Relaxed point defects in N6Mg8Zn (P-1)

Each is one defect in a periodic cell, named by the atoms that it adds and removes. Nearby atoms may have rearranged, and its site needn't be the most stable one. Unless it was free, the lattice is the bulk crystal's, which may come from another functional.

One interstitial N atom (Mg40N31Zn5, charge -3), loosely relaxed in r2SCAN:
76
Lattice="6.1533 7.4977 -0.1498 -5.8163 1.0104 -7.7354 -2.7808 8.4974 7.2678" pbc="T T T"
N -0.406 7.597 -6.788
N -3.465 3.88 -6.669
Mg -5.237 3.545 -5.379
Mg -3.57 5.588 -5.427
Mg -1.257 8.911 -5.295
Mg -2.775 2.392 -5.168
Mg -0.767 6.077 -5.203
Mg 1.417 7.871 -5.152
N -5.534 5.362 -4.386
N -4.476 2.238 -4.067
N -0.321 7.654 -4.068
N -2.821 9.112 -3.96
N -2.317 5.574 -3.916
N -1.26 2.448 -3.602
Mg -2.058 7.439 -2.984
Mg -0.736 12.753 -3.019
Mg -4.516 8.816 -2.885
Mg 0.125 9.232 -2.933
Mg -2.659 10.775 -2.922
Mg -4.02 5.418 -2.818
Mg 0.615 6.398 -2.84
Mg -3.223 2.224 -2.556
Mg -1.56 4.264 -2.605
N -1.208 14.442 -1.966
N -0.762 10.981 -1.79
N 0.275 4.655 -1.695
N -4.356 10.77 -1.6
N -3.908 7.299 -1.52
N 3.346 8.047 -1.39
N -3.331 3.933 -1.314
N -0.237 7.711 -1.347
Mg -6.255 10.561 -0.603
Mg -5.729 7.143 -0.514
Mg 0.965 11.238 -0.546
Zn -2.342 14.725 -0.47
Mg 1.799 4.418 -0.365
Zn -0.558 5.912 -0.385
Mg 1.481 7.914 -0.36
Zn -1.082 9.089 -0.407
Zn -1.707 11.915 -0.436
Mg -4.388 12.565 -0.322
Mg -3.847 9.164 -0.204
Mg -3.322 5.749 -0.113
Mg 3.69 6.384 -0.039
Mg 3.374 9.878 -0.036
Zn -0.422 0.886 0.136
N 0.93 13.033 0.732
N -5.671 9.007 0.799
N 1.381 9.693 0.906
N -2.663 12.828 0.925
N 1.827 6.249 0.989
N -2.214 9.359 1.094
N -1.722 5.795 1.183
N 4.898 9.643 1.294
Mg -2.686 11.05 2.146
Mg 1.534 11.519 2.122
Mg -0.766 13.03 2.057
Mg -5.061 7.492 2.166
Mg -2.195 7.543 2.179
Mg -0.403 9.577 2.208
Mg -1.703 4.001 2.267
Mg 0.038 6.063 2.289
Mg 1.775 8.087 2.253
N -0.602 14.694 3.092
N -0.568 11.315 3.208
N -0.183 7.836 3.273
N -3.579 7.463 3.743
N 2.961 11.481 3.662
Mg 0.617 14.707 4.615
Mg -3.798 9.236 4.73
Mg 0.857 11.275 4.749
Mg 2.793 13.22 4.657
Mg -1.566 7.754 4.836
Mg -2.059 11.294 4.752
N -2.039 9.5 5.836
N 1.012 13.102 5.963

One interstitial N atom (Mg40N31Zn5, charge +2, atomic moments summing to 0.6 μB), loosely relaxed in r2SCAN:
76
Lattice="6.1533 7.4977 -0.1498 -5.8163 1.0104 -7.7354 -2.7808 8.4974 7.2678" pbc="T T T"
N -3.215 3.993 -6.406
N -0.595 7.283 -6.218
Mg -5.118 3.776 -5.278
Mg -3.484 5.933 -5.327
Mg 1.592 7.723 -5.295
Mg -0.91 9.35 -5.263
Mg -2.879 2.175 -5.242
Mg -1.419 4.377 -5.052
N -0.54 7.045 -5.005
N -5.434 5.549 -4.313
N 1.23 9.527 -4.343
N -2.466 9.178 -3.95
N -1.401 2.599 -3.779
N -2.136 5.701 -3.759
Mg 0.396 6.173 -3.037
Mg -2.574 10.938 -2.953
Mg -4.452 8.952 -2.915
Mg -0.711 12.946 -2.908
Mg -2.129 7.505 -2.838
Mg -4.024 5.542 -2.725
Mg -0.167 9.486 -2.727
Mg -3.507 2.226 -2.615
Mg -1.612 4.189 -2.369
N -0.758 11.192 -1.83
N -1.275 14.631 -1.838
N -0.264 7.686 -1.73
N -4.342 10.761 -1.659
N 0.315 4.546 -1.614
N -3.831 7.391 -1.49
N -3.406 3.977 -1.364
N 3.317 8.137 -1.423
Mg -6.218 10.516 -0.66
Mg -5.738 7.205 -0.484
Mg 1.406 7.945 -0.472
Mg 0.875 11.336 -0.54
Mg -4.349 12.489 -0.458
Mg 1.956 4.498 -0.288
Zn -0.468 5.627 -0.305
Zn -1.408 8.06 -0.27
Zn -1.87 11.079 -0.288
Zn -2.25 14.062 -0.325
Mg -3.882 9.157 -0.225
Zn -0.215 1.896 -0.073
Mg -3.346 5.785 -0.069
Mg 3.289 9.925 -0.076
Mg 3.773 6.524 -0.044
N -5.702 8.995 0.797
N 0.974 13.114 0.77
N -2.126 9.327 0.949
N 1.447 9.725 0.881
N -2.662 12.551 0.87
N 1.879 6.358 0.97
N -1.646 6.025 1.129
N -1.19 2.448 1.373
Mg -0.807 12.978 1.983
Mg -0.243 9.553 2.088
Mg 1.56 11.564 2.082
Mg -5.018 7.365 2.203
Mg 2.049 8.182 2.199
Mg -2.567 10.808 2.223
Mg -1.704 4.217 2.317
Mg 0.111 6.241 2.314
Mg -2.181 7.638 2.321
N -0.562 11.28 3.129
N -0.693 14.664 3.084
N -0.135 7.94 3.344
N 2.941 11.625 3.653
N -3.603 7.595 3.776
Mg 0.925 11.334 4.648
Mg 0.519 14.81 4.636
Mg -3.877 9.379 4.732
Mg -1.868 11.393 4.704
Mg 2.77 13.365 4.724
Mg -1.569 7.876 4.912
N -2.027 9.678 5.816
N 1.058 13.175 6.016

One interstitial N atom (Mg40N31Zn5, charge -2, atomic moments summing to 0.7 μB), loosely relaxed in r2SCAN:
76
Lattice="6.1533 7.4977 -0.1498 -5.8163 1.0104 -7.7354 -2.7808 8.4974 7.2678" pbc="T T T"
N -0.37 7.595 -6.776
N -3.449 3.87 -6.634
Mg -5.232 3.555 -5.389
Mg -3.525 5.607 -5.407
Mg 1.439 7.827 -5.3
Mg -1.241 8.944 -5.321
Mg -2.796 2.323 -5.191
Mg -0.699 6.035 -5.24
N -5.479 5.36 -4.368
N 1.584 9.635 -4.248
N -0.322 7.655 -4.069
N -2.227 5.675 -3.887
N -2.767 9.101 -3.941
N -1.318 2.45 -3.618
Mg -0.716 12.75 -3.023
Mg -4.509 8.835 -2.877
Mg 0.056 9.274 -2.895
Mg -2.657 10.788 -2.915
Mg -4 5.487 -2.795
Mg 0.598 6.368 -2.814
Mg -2.081 7.483 -2.834
Mg -3.272 2.204 -2.578
Mg -1.564 4.256 -2.597
N -1.201 14.442 -1.983
N -0.764 10.982 -1.783
N 0.275 4.642 -1.676
N -4.36 10.767 -1.606
N -3.894 7.309 -1.505
N -3.345 3.941 -1.351
N -0.273 7.715 -1.359
N 3.328 8.044 -1.398
Mg -6.257 10.564 -0.624
Mg -5.732 7.142 -0.519
Mg 0.965 11.249 -0.55
Zn -2.353 14.708 -0.503
Zn -0.559 5.893 -0.373
Mg 1.464 7.906 -0.36
Zn -1.068 9.102 -0.364
Zn -1.707 11.913 -0.435
Mg 1.808 4.421 -0.343
Mg -4.387 12.555 -0.318
Mg -3.844 9.166 -0.198
Mg -3.321 5.745 -0.095
Mg 3.367 9.875 -0.058
Mg 3.708 6.393 -0.039
Zn -0.417 0.904 0.121
N 0.933 13.037 0.738
N -5.684 8.998 0.786
N 1.373 9.69 0.897
N -2.661 12.824 0.92
N 1.846 6.254 0.998
N -2.224 9.358 1.117
N -1.712 5.793 1.193
N 4.902 9.656 1.274
Mg 1.535 11.511 2.121
Mg -0.767 13.018 2.051
Mg -5.069 7.473 2.159
Mg -2.193 7.539 2.185
Mg -0.403 9.574 2.23
Mg -2.708 11.053 2.153
Mg -1.709 3.999 2.261
Mg 0.057 6.061 2.301
Mg 1.796 8.091 2.264
N -0.656 14.705 3.074
N -0.573 11.32 3.213
N -0.159 7.837 3.288
N -3.602 7.46 3.73
N 2.967 11.474 3.655
Mg 2.795 13.22 4.637
Mg 0.596 14.705 4.605
Mg -3.817 9.236 4.716
Mg 0.858 11.284 4.747
Mg -1.568 7.756 4.831
Mg -2.052 11.298 4.755
N -2.048 9.504 5.821
N 1.022 13.106 5.971

One interstitial Mg atom (Mg41N30Zn5, charge +2), loosely relaxed in r2SCAN:
76
Lattice="6.1533 7.4977 -0.1498 -5.8163 1.0104 -7.7354 -2.7808 8.4974 7.2678" pbc="T T T"
N -3.42 3.893 -6.582
N -0.367 7.639 -6.532
Mg -5.164 3.664 -5.386
Mg -3.358 5.659 -5.355
Mg 1.51 7.857 -5.415
Mg -1.042 9.205 -5.363
Mg -0.511 5.917 -5.259
Mg -2.808 2.305 -5.24
N -5.385 5.374 -4.262
N 1.324 9.56 -4.303
N -2.423 9.152 -3.895
N -1.955 5.837 -3.825
N -1.408 2.399 -3.685
Mg -0.103 9.488 -2.874
Mg -0.599 12.838 -2.893
Mg -1.57 4.185 -2.76
Mg -4.483 8.904 -2.811
Mg -2.628 10.861 -2.83
Mg -3.919 5.553 -2.738
Mg 0.41 6.185 -2.748
Mg -2.132 7.536 -2.687
Mg -3.36 2.137 -2.618
N -1.241 14.487 -1.914
N -0.709 11.064 -1.693
N -0.272 7.815 -1.59
N -4.347 10.736 -1.597
N 0.153 4.551 -1.504
N -3.873 7.317 -1.487
N 3.31 8.018 -1.379
N -3.181 3.915 -1.26
Mg -6.241 10.564 -0.639
Mg -5.739 7.197 -0.497
Mg 1.024 11.296 -0.502
Zn -2.375 14.844 -0.466
Mg 1.45 7.866 -0.403
Zn -0.945 9.282 -0.352
Zn -1.625 12.073 -0.408
Mg 1.855 4.455 -0.287
Zn -0.578 6.332 -0.339
Mg -4.361 12.541 -0.304
Mg -3.804 9.161 -0.152
Mg -1.141 3.919 -0.108
Mg -3.358 5.81 -0.032
Mg 3.721 6.404 0.017
Mg 3.194 9.679 -0.018
Zn -0.423 0.901 0.08
N -5.688 8.992 0.802
N 0.927 13.067 0.78
N 1.32 9.636 0.887
N -2.669 12.78 0.946
N 1.846 6.268 1.015
N -1.619 5.667 1.148
N -2.163 9.247 1.123
N -1.218 2.373 1.253
Mg -2.718 10.96 2.12
Mg -0.811 12.977 2.082
Mg -5.102 7.448 2.16
Mg -2.21 7.466 2.199
Mg 1.46 11.505 2.171
Mg 0.139 6.032 2.35
Mg 1.908 8.047 2.319
Mg -0.387 9.507 2.287
Mg -1.79 4.01 2.472
N -0.978 14.727 3.066
N -0.557 11.3 3.238
N -0.059 7.798 3.353
N -3.683 7.425 3.699
N 2.884 11.479 3.705
Mg 0.471 14.703 4.607
Mg -3.848 9.207 4.682
Mg 2.753 13.241 4.683
Mg -1.999 11.263 4.764
Mg 0.884 11.281 4.771
Mg -1.528 7.752 4.851
N -2.068 9.487 5.817
N 1.005 13.137 6.012

One interstitial Zn atom (Mg40N30Zn6, charge +2), relaxed in r2SCAN:
76
Lattice="6.1533 7.4977 -0.1498 -5.8163 1.0104 -7.7354 -2.7808 8.4974 7.2678" pbc="T T T"
N -3.397 3.914 -6.592
N -0.374 7.673 -6.541
Mg -5.129 3.702 -5.393
Mg -3.326 5.69 -5.35
Mg 1.515 7.869 -5.412
Mg -0.974 9.25 -5.357
Mg -2.782 2.326 -5.269
Mg -0.494 5.916 -5.291
N -5.363 5.405 -4.285
N 1.265 9.571 -4.336
N -2.381 9.185 -3.904
N -1.9 5.851 -3.81
N -1.41 2.419 -3.696
Mg -0.626 12.828 -2.967
Mg -0.135 9.517 -2.877
Mg 0.348 6.199 -2.775
Mg -4.481 8.929 -2.828
Mg -2.629 10.885 -2.815
Mg -3.406 2.155 -2.661
Mg -1.608 4.181 -2.692
Mg -3.943 5.563 -2.743
Mg -2.133 7.555 -2.7
N -1.234 14.464 -1.915
N -0.75 11.092 -1.691
N -0.272 7.84 -1.582
N -4.36 10.746 -1.616
N 0.179 4.539 -1.513
N -3.868 7.339 -1.505
N -3.317 3.949 -1.367
N 3.328 8.061 -1.392
Mg -6.241 10.58 -0.659
Mg -5.712 7.201 -0.511
Mg 0.985 11.299 -0.513
Zn -1.534 12.324 -0.464
Zn -2.326 15.031 -0.527
Mg 1.461 7.939 -0.396
Zn -1.02 9.357 -0.408
Mg 1.896 4.471 -0.292
Zn -0.605 6.378 -0.324
Mg -4.321 12.547 -0.312
Mg -3.81 9.171 -0.166
Mg -3.342 5.771 -0.071
Mg 3.241 9.819 -0.112
Zn -0.449 0.916 0.038
Zn -0.833 3.882 -0.026
Mg 3.712 6.44 0.012
N -5.694 9 0.79
N 0.912 13.078 0.761
N 1.385 9.685 0.894
N 1.858 6.295 1.005
N -2.66 12.769 0.956
N -2.166 9.256 1.11
N -1.175 2.417 1.224
N -1.628 5.71 1.154
Mg -5.106 7.445 2.149
Mg -2.713 10.978 2.088
Mg -0.82 12.982 2.096
Mg -2.226 7.492 2.178
Mg -0.372 9.519 2.25
Mg 1.467 11.511 2.163
Mg 0.16 6.064 2.336
Mg 1.956 8.09 2.305
Mg -1.805 4.051 2.411
N -0.986 14.741 3.072
N -0.543 11.303 3.229
N -0.042 7.824 3.338
N -3.682 7.433 3.686
N 2.919 11.5 3.694
Mg 0.452 14.726 4.606
Mg -3.859 9.22 4.655
Mg -2.008 11.25 4.729
Mg 2.734 13.252 4.675
Mg -1.52 7.759 4.814
Mg 0.871 11.29 4.767
N -2.068 9.479 5.798
N 1.006 13.16 5.998

N in place of one Mg atom (Mg39N31Zn5, charge +1), loosely relaxed in r2SCAN:
75
Lattice="6.1533 7.4977 -0.1498 -5.8163 1.0104 -7.7354 -2.7808 8.4974 7.2678" pbc="T T T"
N -3.24 2.993 -6.48
N -0.563 7.352 -6.284
Mg 1.361 7.839 -5.371
Mg -5.017 3.66 -5.258
Mg -0.894 9.274 -5.325
Mg -2.518 7.098 -5.151
Mg -0.394 5.616 -5.118
N -5.537 5.38 -4.294
N 1.048 9.495 -4.312
N -2.609 8.951 -4.051
N -1.812 5.881 -3.656
N -1.264 2.477 -3.393
Mg -3.338 2.179 -2.967
Mg -4.53 8.793 -2.96
Mg -2.607 10.734 -2.979
Mg -0.803 12.797 -2.952
Mg -3.943 5.479 -2.95
Mg 0.322 6.282 -2.725
Mg 0 9.494 -2.682
Mg -1.585 4.207 -2.492
Mg -2.112 7.545 -2.489
N -1.333 14.534 -1.896
N -0.831 11.072 -1.778
N -4.334 10.636 -1.674
N -0.284 7.831 -1.558
N -3.441 3.985 -1.468
N 0.356 4.574 -1.545
N -3.95 7.344 -1.502
N 3.236 8.021 -1.524
Mg -6.256 10.319 -0.921
Mg -5.789 6.919 -0.659
Mg 0.886 11.33 -0.579
Mg 1.448 7.879 -0.468
Zn -2.519 14.654 -0.381
Mg 1.947 4.825 -0.334
Mg -3.746 9.074 -0.295
Mg 3.273 9.919 -0.257
Zn -1.891 11.485 -0.317
Mg -4.38 12.454 -0.303
Zn -0.658 5.384 -0.213
Zn -0.922 8.932 -0.163
Zn -0.212 1.708 -0.11
Mg -3.362 5.743 -0.116
Mg 3.889 6.666 -0.057
N 0.908 13.104 0.737
N 1.267 9.74 0.791
N -5.709 9.168 0.891
N -2.729 12.605 0.919
N 1.967 6.44 1.022
N -2.261 9.338 1.119
N -5.27 10.445 1.14
N -1.739 5.795 1.207
N -1.242 2.354 1.26
Mg -3.378 10.867 2.031
Mg -0.835 12.846 1.986
Mg 1.021 14.832 2.01
Mg -2.216 7.504 2.186
Mg 1.798 8.316 2.178
Mg 1.515 11.529 2.152
Mg -1.675 4.052 2.329
Mg 0.209 6.055 2.305
Mg -0.538 9.657 2.342
N -1.023 14.645 2.986
N -0.168 7.854 3.276
N -0.359 11.381 3.284
N -3.725 7.421 3.695
N 2.978 11.46 3.689
Mg -2.013 11.312 4.6
Mg 0.39 14.679 4.562
Mg -3.904 9.199 4.745
Mg 2.72 13.235 4.678
Mg -1.625 7.718 4.788
Mg 0.957 11.243 4.769
N -2.061 9.496 5.723
N 1.048 13.087 6.093

N in place of one Mg atom (Mg39N31Zn5, charge +3), loosely relaxed in r2SCAN:
75
Lattice="6.1533 7.4977 -0.1498 -5.8163 1.0104 -7.7354 -2.7808 8.4974 7.2678" pbc="T T T"
N -0.287 7.751 -6.532
N -3.056 3.288 -6.102
Mg -3.289 5.945 -5.257
Mg -0.368 5.931 -5.335
Mg -5.097 3.684 -5.2
Mg 1.46 8.02 -5.2
Mg -0.95 9.332 -5.226
N -5.234 5.516 -4.351
N -1.917 2.312 -4.204
N 0.866 9.59 -4.168
N -1.816 5.844 -3.857
N -2.507 9.18 -3.879
Mg -0.642 12.945 -3.08
Mg -1.639 4.091 -2.869
Mg -4.46 8.893 -2.924
Mg 2.466 9.641 -2.893
Mg -2.603 10.94 -2.863
Mg 0.215 6.144 -2.757
Mg -3.923 5.498 -2.747
Mg -2.111 7.523 -2.748
Mg -0.35 9.514 -2.605
N -7.349 7.127 -1.821
N -0.722 11.337 -1.821
N 0.156 4.339 -1.719
N -0.294 7.75 -1.628
N -4.38 10.745 -1.604
N -3.306 3.925 -1.454
N -3.865 7.336 -1.489
N 3.282 8.1 -1.477
Mg -5.686 6.818 -0.696
Mg -6.206 10.53 -0.632
Mg 0.929 11.223 -0.557
Zn -2.127 15.316 -0.555
Mg 1.741 4.865 -0.523
Mg 1.372 7.943 -0.447
Zn -1.658 12.061 -0.43
Mg -3.671 9.185 -0.293
Mg -4.303 12.544 -0.289
Mg 3.297 9.844 -0.181
Zn -0.933 4.341 -0.132
Mg -3.318 5.743 -0.081
Zn -1.338 7.751 -0.062
Mg 3.79 6.523 0.008
Zn -0.375 1.173 0.096
N 0.954 13.123 0.778
N 1.47 9.71 0.875
N 1.952 6.314 0.981
N -2.667 12.671 0.989
N -1.631 5.8 1.08
N -2.207 9.068 1.109
N -1.118 2.541 1.213
N -5.519 9.483 1.237
N -5.329 10.712 1.841
Mg -2.705 10.849 1.982
Mg -0.357 9.472 2.07
Mg 1.485 11.492 2.12
Mg -0.815 12.955 2.069
Mg 0.159 6.107 2.157
Mg -5.093 7.468 2.181
Mg -1.841 4.1 2.317
Mg -2.274 7.396 2.323
Mg 1.982 8.151 2.254
N -1.014 14.747 3.014
N -0.51 11.238 3.159
N -0.071 7.819 3.269
N 2.925 11.582 3.685
N -3.751 7.457 3.76
Mg 0.394 14.761 4.574
Mg -3.947 9.228 4.686
Mg 0.955 11.297 4.72
Mg -1.471 7.858 4.782
Mg -1.694 11.233 4.817
Mg 2.724 13.308 4.752
N -2.068 9.507 5.817
N 0.908 13.107 6.033

N in place of one Mg atom (Mg39N31Zn5, charge -1, atomic moments summing to 1.3 μB), loosely relaxed in r2SCAN:
75
Lattice="6.1533 7.4977 -0.1498 -5.8163 1.0104 -7.7354 -2.7808 8.4974 7.2678" pbc="T T T"
N -3.623 3.968 -6.782
N -0.389 7.536 -6.471
Mg -3.369 5.65 -5.417
Mg -0.421 5.832 -5.392
Mg 1.52 7.913 -5.355
Mg -0.903 9.214 -5.408
Mg -5.089 3.603 -5.264
N -5.36 5.438 -4.335
N 0.894 9.467 -4.241
N -2.079 2.179 -4.038
N -1.877 5.672 -3.873
N -2.451 9.127 -3.897
Mg -0.735 12.934 -3.048
Mg -4.402 8.894 -2.899
Mg 2.416 9.537 -2.895
Mg -2.615 10.91 -2.895
Mg -4.019 5.429 -2.775
Mg 0.305 6.075 -2.831
Mg -2.163 7.389 -2.835
Mg -0.416 9.44 -2.769
Mg -1.633 4.119 -2.544
N -7.38 7.148 -1.868
N -0.761 11.228 -1.837
N 0.228 4.374 -1.57
N -3.854 7.248 -1.554
N -0.338 7.639 -1.636
N -4.345 10.725 -1.598
N -3.399 3.87 -1.46
N 3.2 8.03 -1.484
Mg -5.755 7.001 -0.594
Mg 0.899 11.195 -0.557
Zn -1.935 15.734 -0.594
Mg -6.216 10.55 -0.469
Zn -1.744 11.989 -0.479
Mg 1.912 4.535 -0.367
Mg 1.394 7.862 -0.43
Zn -0.571 5.538 -0.287
Mg -4.423 12.591 -0.317
Zn -1.374 8.295 -0.246
Mg -3.963 9.036 -0.245
Mg 3.333 9.8 -0.171
Zn 0.077 2.381 -0.111
Mg -3.353 5.684 -0.087
Mg 3.817 6.465 -0.002
N -5.875 8.741 0.595
N 0.93 12.992 0.733
N 1.41 9.648 0.851
N 1.879 6.29 0.978
N -2.744 12.572 0.958
N -2.313 9.135 1.1
N -1.693 5.86 1.185
N -1.225 2.402 1.284
Mg -3.088 10.813 1.838
Mg 0.938 14.863 1.936
Mg -0.848 12.832 2.026
Mg -0.379 9.533 2.122
Mg 1.535 11.472 2.139
Mg 1.99 8.124 2.231
Mg -1.713 4.075 2.266
Mg 0.159 6.122 2.297
Mg -2.346 7.454 2.294
N -1.026 14.635 3.002
N -0.351 11.255 3.204
N -0.013 7.879 3.293
N -3.821 7.491 3.707
N 3.003 11.578 3.675
N -3.691 10.871 3.799
Mg 0.396 14.711 4.546
Mg -1.82 11.189 4.61
Mg 2.753 13.352 4.748
Mg -1.355 7.91 4.827
Mg 0.962 11.329 4.762
Mg -3.87 9.11 4.994
N -2.025 9.515 5.897
N 0.973 13.15 5.939

N in place of one Mg atom (Mg39N31Zn5, charge -3), loosely relaxed in r2SCAN:
75
Lattice="6.1533 7.4977 -0.1498 -5.8163 1.0104 -7.7354 -2.7808 8.4974 7.2678" pbc="T T T"
N -3.358 4.527 -6.553
N -0.356 7.535 -6.441
N -3.08 3.04 -6.27
Mg 1.633 7.949 -5.393
Mg -0.356 5.786 -5.347
Mg -3.159 6.063 -5.326
Mg -0.842 9.219 -5.308
Mg -4.793 3.66 -5.247
N -5.422 5.445 -4.245
N 1.041 9.499 -4.212
N -2.501 9.092 -3.959
N -1.785 5.788 -3.787
N -1.312 2.376 -3.334
Mg -3.377 2.111 -2.862
Mg -4.43 8.862 -2.932
Mg -2.591 10.831 -2.883
Mg -0.767 12.825 -2.901
Mg -3.99 5.473 -2.754
Mg 0.311 6.154 -2.812
Mg -2.1 7.483 -2.753
Mg -0.14 9.503 -2.657
Mg -1.59 4.157 -2.534
N -7.364 7.104 -1.854
N -0.272 7.731 -1.651
N -0.833 11.127 -1.695
N 0.309 4.484 -1.612
N -3.836 7.248 -1.551
N -4.301 10.639 -1.646
N 3.239 7.988 -1.469
N -3.405 3.948 -1.412
Mg -5.727 6.957 -0.571
Mg -6.129 10.316 -0.557
Mg 0.868 11.254 -0.497
Zn -2.057 15.378 -0.536
Mg 1.939 4.613 -0.375
Mg 1.423 7.876 -0.448
Mg -4.383 12.645 -0.276
Zn -0.621 5.249 -0.203
Zn -1.267 8.311 -0.229
Mg -3.902 8.974 -0.232
Mg 3.3 9.856 -0.193
Mg -3.337 5.669 -0.067
Zn -2.005 11.17 -0.143
Zn -0.107 1.76 -0.035
Mg 3.836 6.524 0.003
N -5.746 8.615 0.633
N 0.969 12.964 0.771
N 1.406 9.691 0.858
N 1.908 6.428 1.009
N -2.252 9.257 1.024
N -2.767 12.498 1.026
N -1.676 5.82 1.217
N -1.22 2.363 1.29
Mg 0.95 14.747 1.948
Mg -4.081 11.131 1.997
Mg -0.899 12.756 1.999
Mg -2.293 7.523 2.243
Mg 1.977 8.202 2.2
Mg -0.439 9.613 2.163
Mg 1.567 11.476 2.198
Mg 0.163 6.123 2.304
Mg -1.598 4.03 2.371
N -1.015 14.621 2.983
N -0.094 7.89 3.272
N -0.319 11.282 3.262
N -3.751 7.432 3.68
N 3.067 11.51 3.704
Mg -2.039 11.2 4.498
Mg 0.4 14.672 4.553
Mg 2.76 13.28 4.707
Mg -1.446 7.823 4.802
Mg -3.885 9.143 4.839
Mg 0.907 11.262 4.827
N -1.955 9.493 5.832
N 1.027 13.149 5.918

N in place of one Mg atom (Mg39N31Zn5, charge +2, atomic moments summing to 0.7 μB), loosely relaxed in r2SCAN:
75
Lattice="6.1533 7.4977 -0.1498 -5.8163 1.0104 -7.7354 -2.7808 8.4974 7.2678" pbc="T T T"
N -0.292 7.756 -6.538
N -3.095 3.383 -6.132
Mg -3.274 5.788 -5.305
Mg -0.343 5.946 -5.326
Mg -5.078 3.644 -5.223
Mg 1.505 8.043 -5.224
Mg -0.953 9.322 -5.223
N -5.277 5.481 -4.354
N 0.851 9.574 -4.166
N -1.943 2.317 -4.13
N -1.819 5.836 -3.865
N -2.516 9.184 -3.881
Mg -0.674 12.932 -3.063
Mg -1.64 4.081 -2.868
Mg -4.46 8.912 -2.915
Mg 2.48 9.651 -2.928
Mg -2.6 10.934 -2.852
Mg -3.94 5.503 -2.76
Mg 0.213 6.142 -2.751
Mg -2.126 7.517 -2.763
Mg -0.339 9.512 -2.596
N -7.344 7.141 -1.821
N -0.721 11.324 -1.796
N 0.167 4.335 -1.722
N -0.308 7.746 -1.625
N -4.371 10.753 -1.606
N -3.873 7.333 -1.496
N 3.277 8.09 -1.471
N -3.311 3.934 -1.448
Mg -5.69 6.822 -0.69
Mg -6.212 10.571 -0.606
Zn -2.122 15.322 -0.552
Mg 1.757 4.836 -0.53
Mg 0.939 11.231 -0.541
Mg 1.37 7.932 -0.449
Zn -1.675 12.006 -0.397
Mg -3.754 9.178 -0.254
Mg -4.321 12.55 -0.257
Mg 3.288 9.839 -0.184
Zn -0.924 4.333 -0.132
Mg -3.301 5.739 -0.088
Zn -1.358 7.804 -0.068
Mg 3.791 6.511 0.006
Zn -0.384 1.149 0.083
N 0.969 13.124 0.776
N 1.465 9.701 0.881
N 1.959 6.279 0.983
N -2.662 12.67 1.007
N -1.617 5.801 1.082
N -2.228 9.089 1.116
N -1.125 2.532 1.196
N -5.542 9.474 1.182
N -5.238 10.757 1.794
Mg -2.9 10.837 1.953
Mg -0.379 9.512 2.09
Mg 1.522 11.498 2.146
Mg -0.807 12.931 2.081
Mg 0.184 6.097 2.167
Mg -5.102 7.487 2.163
Mg -1.772 4.099 2.333
Mg -2.266 7.396 2.319
Mg 1.973 8.135 2.254
N -1.028 14.744 3.01
N -0.406 11.263 3.198
N -0.074 7.825 3.263
N -3.756 7.465 3.747
N 2.988 11.593 3.704
Mg 0.398 14.767 4.563
Mg -3.961 9.255 4.655
Mg -1.462 7.872 4.789
Mg -1.69 11.231 4.773
Mg 0.982 11.316 4.754
Mg 2.734 13.328 4.751
N -2.069 9.521 5.801
N 0.931 13.124 6.032

N in place of one Mg atom (Mg39N31Zn5, charge -2, atomic moments summing to 0.7 μB), loosely relaxed in r2SCAN:
75
Lattice="6.1533 7.4977 -0.1498 -5.8163 1.0104 -7.7354 -2.7808 8.4974 7.2678" pbc="T T T"
N -3.298 4.481 -6.519
N -0.368 7.516 -6.429
N -3.073 3.118 -6.304
Mg 1.613 7.914 -5.375
Mg -4.949 3.677 -5.264
Mg -0.341 5.768 -5.318
Mg -3.142 6.094 -5.304
Mg -0.861 9.2 -5.307
N -5.404 5.463 -4.268
N 1.064 9.51 -4.24
N -2.512 9.089 -3.956
N -1.788 5.786 -3.779
N -1.319 2.372 -3.381
Mg -3.372 2.116 -2.859
Mg -4.44 8.855 -2.93
Mg -2.59 10.832 -2.879
Mg -0.76 12.831 -2.908
Mg -3.98 5.466 -2.757
Mg 0.308 6.146 -2.79
Mg -2.096 7.486 -2.743
Mg -0.124 9.504 -2.67
Mg -1.592 4.143 -2.55
N -7.376 7.103 -1.848
N -0.818 11.131 -1.711
N 0.306 4.462 -1.593
N -3.846 7.253 -1.552
N -0.267 7.74 -1.647
N -4.307 10.665 -1.605
N 3.249 7.994 -1.463
N -3.396 3.944 -1.408
Mg -5.739 6.965 -0.562
Mg -6.15 10.293 -0.565
Mg 0.874 11.257 -0.5
Zn -2.078 15.365 -0.532
Mg 1.426 7.884 -0.442
Mg 1.927 4.632 -0.349
Mg -4.259 12.687 -0.325
Zn -0.659 5.215 -0.205
Zn -1.271 8.305 -0.22
Mg -3.901 8.964 -0.244
Mg 3.303 9.864 -0.181
Zn -0.149 1.745 -0.066
Mg -3.349 5.682 -0.073
Zn -1.961 11.159 -0.146
Mg 3.835 6.535 0.004
N -5.746 8.645 0.649
N 0.965 12.974 0.773
N 1.416 9.694 0.863
N 1.914 6.405 1.009
N -2.265 9.275 1.027
N -2.734 12.495 1.02
N -1.688 5.837 1.206
N -1.174 2.384 1.312
Mg -3.953 11.042 1.945
Mg -0.883 12.756 2
Mg 0.957 14.753 1.953
Mg -2.3 7.529 2.244
Mg 1.965 8.202 2.205
Mg -0.439 9.615 2.164
Mg 1.555 11.479 2.202
Mg 0.152 6.134 2.288
Mg -1.641 4.061 2.365
N -1.021 14.612 2.998
N -0.097 7.892 3.271
N -0.324 11.28 3.264
N -3.756 7.426 3.685
N 3.057 11.509 3.707
Mg -2.039 11.201 4.491
Mg 0.397 14.667 4.56
Mg 2.752 13.273 4.706
Mg -1.455 7.815 4.798
Mg -3.893 9.144 4.816
Mg 0.888 11.251 4.83
N -1.959 9.493 5.827
N 1.012 13.135 5.949
